Relaxed surfaces of Ni3AsGa2 (Pnma)

Miller indices refer to the conventional cell with roughly a = 5.3 Å, b = 10.2 Å, c = 5.8 Å. A slab's termination, or an adsorbate's site, needn't be the most stable one. Unless it was free, the lattice is the bulk crystal's, which may come from another functional.

A (001) slab (8 As, 16 Ga and 24 Ni atoms), relaxed in PBEsol:
48
Lattice="5.3507 0 0 0 10.1375 0 0 0 24.868" pbc="T T F"
As 1.814 2.534 6.757
Ga 1.622 5.748 7.563
Ga 1.622 9.458 7.563
Ni 0.135 7.603 7.823
Ni 0.227 1.237 7.888
Ni 0.227 3.832 7.888
Ni 2.836 7.603 8.374
Ni 2.718 1.215 8.476
Ni 2.718 3.854 8.476
Ga 4.288 5.718 8.7
Ga 4.288 9.489 8.7
As 4.395 2.534 9.32
As 1.127 7.603 9.887
Ga 1.061 0.815 10.17
Ga 1.061 4.254 10.17
Ni 2.695 5.947 10.526
Ni 2.695 9.26 10.526
Ni 2.657 2.534 10.815
Ni 5.299 6.122 11.183
Ni 5.299 9.084 11.183
Ni 5.324 2.534 11.472
As 3.61 7.603 11.905
Ga 3.788 0.712 11.981
Ga 3.788 4.357 11.981
Ga 1.563 5.78 12.887
Ga 1.563 9.426 12.887
As 1.741 2.534 12.963
Ni 0.027 7.603 13.396
Ni 0.052 1.053 13.685
Ni 0.052 4.016 13.685
Ni 2.694 7.603 14.053
Ni 2.656 0.878 14.342
Ni 2.656 4.191 14.342
Ga 4.29 5.884 14.698
Ga 4.29 9.322 14.698
As 4.224 2.534 14.981
As 0.956 7.603 15.548
Ga 1.063 0.649 16.168
Ga 1.063 4.42 16.168
Ni 2.633 6.284 16.392
Ni 2.633 8.922 16.392
Ni 2.515 2.534 16.494
Ni 5.215 2.534 17.045
Ni 5.124 6.306 16.98
Ni 5.124 8.9 16.98
Ga 3.729 0.679 17.305
Ga 3.729 4.39 17.305
As 3.536 7.603 18.111

A (011) slab (12 As, 24 Ga and 36 Ni atoms), relaxed in PBEsol:
72
Lattice="5.3507 0 0 0 11.6828 0 0 0 28.1907" pbc="T T F"
As 4.047 1.196 7.015
As 3.979 7.038 7.015
Ni 2.314 5.6 7.613
Ni 0.361 11.442 7.613
Ga 1.041 3.532 7.668
Ga 1.634 9.373 7.668
Ni 5.045 5.358 8.172
Ni 2.981 11.199 8.172
Ni 2.393 1.761 8.568
Ni 0.283 7.603 8.568
Ga 3.516 3.805 8.838
Ga 4.511 9.646 8.838
Ni 5.139 1.939 9.028
Ni 2.887 7.78 9.028
Ga 1.54 5.819 9.73
Ga 1.135 11.661 9.73
Ga 3.729 0.542 10.491
Ni 5.268 4.184 10.504
Ga 4.297 6.384 10.491
Ni 2.758 10.025 10.504
As 1.584 2.605 10.579
As 1.092 8.447 10.579
Ni 2.738 4.514 11.241
Ni 5.288 10.356 11.241
Ni 0.02 1.422 11.948
Ni 2.655 7.264 11.948
Ni 2.693 1.876 12.502
As 4.411 3.479 12.526
Ga 1.015 5.548 12.517
Ni 5.333 7.717 12.502
As 3.615 9.321 12.526
Ga 1.66 11.389 12.517
Ni 2.637 4.228 13.8
Ni 0.039 10.07 13.8
Ga 4.23 0.549 13.94
Ga 3.797 6.39 13.94
Ga 1.121 2.337 14.251
Ga 1.554 8.179 14.251
Ni 5.312 4.499 14.39
Ni 2.714 10.341 14.39
Ni 2.658 1.01 15.689
Ga 3.69 3.18 15.674
As 1.736 5.249 15.664
Ni 0.018 6.852 15.689
Ga 4.336 9.021 15.674
As 0.94 11.09 15.664
Ni 5.331 1.464 16.242
Ni 2.695 7.305 16.242
Ni 0.063 4.213 16.949
Ni 2.613 10.055 16.949
As 3.767 0.281 17.612
As 4.259 6.122 17.612
Ga 1.622 2.344 17.7
Ni 2.593 4.544 17.687
Ga 1.053 8.185 17.7
Ni 0.083 10.385 17.687
Ga 4.216 2.908 18.461
Ga 3.81 8.75 18.461
Ni 0.211 0.948 19.163
Ni 2.464 6.789 19.163
Ga 0.84 4.923 19.353
Ga 1.835 10.764 19.353
Ni 2.958 1.125 19.622
Ni 5.068 6.966 19.622
Ni 2.37 3.37 20.018
Ni 0.305 9.211 20.018
Ga 3.717 5.196 20.523
Ga 4.309 11.037 20.523
Ni 4.99 3.127 20.577
Ni 3.037 8.969 20.577
As 1.303 1.69 21.176
As 1.372 7.531 21.176

A (031) slab (16 As, 32 Ga and 48 Ni atoms), relaxed in PBEsol with the first 36 atoms held:
96
Lattice="5.3507 0 0 0 20.1554 0 0 0 24.9325" pbc="T T F"
Ni 0.035 1.459 10.686
Ni 2.641 11.537 10.686
Ni 2.621 4.746 10.836
Ni 0.054 14.824 10.836
Ni 2.71 2.066 11.04
Ni 0.035 8.011 10.972
Ni 5.316 12.144 11.04
Ni 2.641 18.089 10.972
Ni 5.297 5.332 11.176
Ni 2.729 15.409 11.176
Ni 2.71 8.618 11.326
Ni 5.316 18.696 11.326
Ga 1.629 0.107 11.932
As 1.7 6.607 11.919
Ga 1.046 10.184 11.932
As 0.976 16.685 11.919
Ga 1.046 3.367 12.101
Ga 1.629 13.445 12.101
Ga 4.305 1.651 12.831
Ga 3.721 11.729 12.831
Ga 3.721 4.912 13
As 4.375 8.489 13.014
Ga 4.305 14.99 13
As 3.651 18.567 13.014
Ni 0.035 6.478 13.607
Ni 2.641 16.556 13.607
Ni 2.621 9.765 13.756
Ni 0.054 19.843 13.756
Ni 2.641 2.952 13.893
Ni 0.035 13.03 13.893
Ni 2.71 7.085 13.96
Ni 5.316 17.163 13.96
Ni 2.729 0.273 14.097
Ni 5.297 10.35 14.097
Ni 5.316 3.56 14.246
Ni 2.71 13.637 14.246
As 3.6 8.448 7.106
As 4.426 18.526 7.106
Ga 3.724 1.733 7.253
Ga 4.302 11.811 7.253
Ga 4.339 4.994 7.459
Ga 3.687 15.072 7.459
Ni 2.64 6.519 7.885
Ni 0.035 16.597 7.885
Ni 5.318 9.722 7.969
Ni 2.708 19.799 7.969
Ni 5.246 7.118 8.126
Ni 2.78 17.196 8.126
Ni 5.291 0.258 8.176
Ni 0.063 3.004 8.194
Ni 2.735 10.335 8.176
Ni 2.612 13.082 8.194
Ni 2.728 3.584 8.448
Ni 5.298 13.662 8.448
As 1.677 1.537 8.924
As 0.998 11.614 8.924
Ga 1.073 5.172 8.977
Ga 1.602 15.25 8.977
Ga 1.624 8.408 9.105
Ga 1.051 18.486 9.105
Ga 3.72 6.74 9.956
Ga 4.306 16.817 9.956
Ga 4.263 9.953 10.071
Ga 3.763 20.031 10.071
As 4.372 3.468 10.163
As 3.654 13.546 10.163
As 0.979 1.551 14.77
As 1.697 11.628 14.77
Ga 1.588 5.143 14.861
Ga 1.088 15.221 14.861
Ga 1.045 8.357 14.976
Ga 1.631 18.435 14.976
Ga 4.3 6.689 15.827
Ga 3.727 16.766 15.827
As 3.674 3.482 16.009
Ga 3.749 9.924 15.955
As 4.352 13.56 16.009
Ga 4.277 20.002 15.955
Ni 2.622 1.435 16.484
Ni 0.053 11.513 16.484
Ni 5.288 2.015 16.739
Ni 2.738 12.092 16.739
Ni 0.06 4.761 16.756
Ni 2.57 7.978 16.807
Ni 2.615 14.839 16.756
Ni 0.105 18.056 16.807
Ni 2.643 5.375 16.963
Ni 5.316 8.577 17.047
Ni 0.033 15.453 16.963
Ni 2.71 18.655 17.047
Ga 1.011 0.025 17.473
Ga 1.664 10.102 17.473
Ga 1.627 3.285 17.68
Ga 1.049 13.363 17.68
As 0.924 6.648 17.827
As 1.751 16.726 17.827

A (101) slab (12 As, 24 Ga and 36 Ni atoms), relaxed in PBEsol:
72
Lattice="7.8962 0 0 0 10.1375 0 0 0 25.0025" pbc="T T F"
As 0.944 2.534 7.007
As 5.155 2.534 7.304
Ga 0.892 5.461 7.297
Ga 0.892 9.745 7.297
Ni 7.046 1.246 7.778
Ni 7.046 3.823 7.778
Ga 5.688 5.76 7.763
Ni 7.339 7.603 7.812
Ga 5.688 9.446 7.763
Ni 3.004 2.534 7.971
Ni 3.253 5.846 8.12
Ni 3.253 9.361 8.12
Ni 4.931 7.603 9.04
Ni 4.818 1.111 9.209
Ni 4.818 3.958 9.209
Ni 0.768 2.534 9.371
Ga 2.449 0.829 9.55
Ga 2.449 4.24 9.55
Ni 0.907 6.183 9.542
As 2.705 7.603 9.459
Ni 0.907 9.024 9.542
Ga 7.221 0.73 10.077
Ga 7.221 4.339 10.077
As 7.019 7.603 10.054
Ga 4.949 5.813 10.799
Ga 4.949 9.393 10.799
As 5.18 2.534 11.014
As 1.787 2.534 11.55
Ni 7.402 2.534 11.735
Ni 3.504 7.603 11.678
Ni 3.54 0.989 11.822
Ni 3.54 4.08 11.822
Ga 1.878 5.823 11.788
Ni 7.391 6.073 11.753
Ni 7.391 9.133 11.753
Ga 1.878 9.383 11.788
Ga 6.663 0.755 13.215
Ni 1.15 1.004 13.249
Ni 1.15 4.065 13.249
Ga 6.663 4.314 13.215
Ni 5 6.058 13.181
Ni 5 9.149 13.181
Ni 5.036 2.534 13.325
Ni 1.139 7.603 13.268
As 6.753 7.603 13.453
As 3.361 7.603 13.988
Ga 3.592 0.745 14.204
Ga 3.592 4.324 14.204
As 1.522 2.534 14.949
Ga 1.319 5.799 14.925
Ga 1.319 9.408 14.925
Ni 7.634 1.114 15.46
As 5.835 2.534 15.544
Ni 7.634 3.955 15.46
Ga 6.092 5.898 15.453
Ga 6.092 9.309 15.453
Ni 7.773 7.603 15.631
Ni 3.723 6.18 15.794
Ni 3.723 9.026 15.794
Ni 3.61 2.534 15.962
Ni 5.287 0.777 16.882
Ni 5.287 4.292 16.882
Ni 5.536 7.603 17.032
Ga 2.853 0.691 17.239
Ni 1.201 2.534 17.19
Ga 2.853 4.378 17.239
Ni 1.495 6.315 17.224
Ni 1.495 8.891 17.224
Ga 7.649 0.392 17.705
Ga 7.649 4.676 17.705
As 3.386 7.603 17.698
As 7.596 7.603 17.995

A (120) slab (12 As, 24 Ga and 36 Ni atoms), relaxed in PBEsol:
72
Lattice="5.8068 0 0 0 14.7408 0 0 0 24.9452" pbc="T T F"
Ga 3.034 6.805 7.225
As 5.016 10.61 7.397
Ga 0.056 14.176 7.62
Ni 4.586 8.459 7.799
Ni 1.271 1.37 8.016
As 2.823 3.043 7.972
Ga 3.37 0.284 8.151
Ni 1.827 5.091 8.206
Ni 3.983 12.698 8.244
Ga 0.515 7.049 8.378
Ni 0.564 12.02 8.405
Ni 4.793 2.176 8.775
Ni 0.939 9.446 8.797
Ga 5.285 4.537 8.899
As 3.097 8.812 9.408
Ni 4.001 6.515 9.461
Ga 2.456 11.401 9.47
Ni 1.852 13.826 9.528
Ni 4.672 10.519 9.845
Ni 1.185 3.138 9.858
As 0.402 0.907 10.085
Ga 5.234 12.921 10.237
Ga 2.414 5.105 10.463
Ni 4.027 0.206 10.608
Ni 1.752 7.448 10.602
Ga 3.481 2.589 10.716
As 5.434 6.847 11.206
Ga 0.585 9.543 11.207
Ni 4.717 4.61 11.321
Ni 1.135 11.899 11.515
Ni 4.006 8.616 11.643
Ni 1.866 1.235 11.844
As 2.541 13.705 11.81
Ga 3.52 10.969 11.963
Ga 0.574 3.216 12.245
Ni 1.119 5.587 12.416
Ni 4.688 13.038 12.529
Ga 5.233 0.669 12.7
Ga 2.287 7.656 12.982
Ni 3.941 2.65 13.101
As 3.265 4.92 13.135
Ni 1.801 10.009 13.303
Ni 4.672 6.726 13.43
Ni 1.09 14.016 13.624
Ga 5.222 9.083 13.738
As 0.373 11.778 13.739
Ga 2.325 1.295 14.23
Ni 1.779 3.678 14.337
Ni 4.055 11.177 14.343
Ga 3.393 13.52 14.482
Ga 0.573 5.704 14.708
As 5.404 2.978 14.861
Ni 4.621 0.747 15.087
Ni 1.135 8.107 15.1
Ni 3.955 4.799 15.417
Ga 3.351 7.225 15.475
As 2.71 9.813 15.537
Ni 1.806 12.11 15.484
Ga 0.521 14.089 16.046
Ni 4.868 9.18 16.148
Ni 1.013 1.709 16.171
Ni 5.242 6.606 16.54
Ga 5.291 11.577 16.567
Ni 1.824 5.928 16.701
Ni 3.98 13.535 16.74
Ga 2.437 3.601 16.795
Ni 4.536 2.515 16.93
As 2.984 0.841 16.974
Ni 1.221 10.167 17.146
Ga 5.751 4.449 17.326
As 0.79 8.015 17.548
Ga 2.773 11.82 17.72
